Relaxed structures: Im-3m Ra(100) on Im-3m W(100)

2 cells of Ra(100) on 5 of W(100), with [011] along [02-1]; the film is strained by −3.9% and −3.9% in the plane and +3.1% along its normal. The learned potential PET-MAD placed the film on the substrate, for up to three pairs of terminations. DFT then relaxed up to 6 Å on each side of the interface, with the rest of the substrate held and the rest of the film rigid, and the same atoms of each slab alone.

The interface (Ra10W40), relaxed in r2SCAN+rVV10:
50
Lattice="3.1589 6.3177 0 -6.3177 3.1589 0 0 0 38.4" pbc="T T F"
W -1.573 1.579 7.253
W -4.732 4.738 7.253
W -1.573 4.738 7.253
W 1.586 4.738 7.253
W -1.573 7.897 7.253
W -6.315 3.159 8.648
W -3.156 3.159 8.648
W 0.002 3.159 8.648
W -3.156 6.318 8.648
W 0.002 6.318 8.648
W -1.579 1.58 10.299
W -4.738 4.738 10.299
W -1.579 4.738 10.299
W 1.58 4.738 10.299
W -1.579 7.897 10.299
W 0 0 11.842
W -3.159 3.159 11.842
W 0 3.159 11.842
W -3.159 6.318 11.842
W 0 6.318 11.842
W -1.59 1.586 13.444
W -4.741 4.736 13.437
W -1.579 4.734 13.445
W 1.585 4.743 13.436
W -1.583 7.891 13.44
W -3.176 3.15 15.004
W -0.008 3.172 14.996
W -3.131 6.302 15.005
W -0.002 6.326 15.035
W 3.152 6.318 14.998
W -1.603 1.62 16.643
W -4.766 4.728 16.552
W -1.563 4.704 16.636
W 1.624 4.756 16.565
W -1.6 7.879 16.67
W -0.178 0.211 18.143
W -3.405 3.265 18.106
W 0.331 3.287 18.134
W -3.235 6.015 18.103
W 0.176 6.101 18.184
Ra -1.409 2.658 20.593
Ra -2.367 7.702 20.562
Ra -4.33 4.611 21.867
Ra 0.529 5.751 22.066
Ra -1.128 2.777 24.881
Ra -2.707 7.515 24.881
Ra -4.289 4.364 27.61
Ra 0.449 5.944 27.61
Ra -1.123 2.788 30.599
Ra -2.702 7.526 30.599

The strained slab of Im-3m Ra(100) alone (Ra10), relaxed in r2SCAN+rVV10:
10
Lattice="3.1589 6.3177 0 -6.3177 3.1589 0 0 0 25.6" pbc="T T F"
Ra -1.488 3.123 7.056
Ra -3.057 7.858 7.066
Ra -4.664 4.701 10.078
Ra 0.08 6.279 10.079
Ra -1.503 3.112 12.826
Ra -3.082 7.851 12.826
Ra -4.664 4.7 15.555
Ra 0.074 6.279 15.555
Ra -1.498 3.123 18.544
Ra -3.077 7.862 18.544
